Relaxed structures: PtAl with Ga on 3 of 12 Al sites

The cell and atoms relaxed within their starting symmetry. The learned potential PET-MAD chose the sites of any additives.

The crystal (Al9Ga3Pt12), relaxed in r2SCAN:
{"group": "P3_2", "cell": {"a": 6.912, "c": 8.467}, "sites": [["Al", "3a", 0.0017, 0.668, 0.1773], ["Al", "3a", 0.1037, 0.0623, 0.3853], ["Al", "3a", 0.2716, 0.7073, 0.7187], ["Ga", "3a", 0.6039, 0.3758, 0.3855], ["Pt", "3a", 0.0031, 0.6698, 0.4867], ["Pt", "3a", 0.0409, 0.4371, 0.9493], ["Pt", "3a", 0.0654, 0.2933, 0.6139], ["Pt", "3a", 0.3687, 0.0992, 0.6168]]}
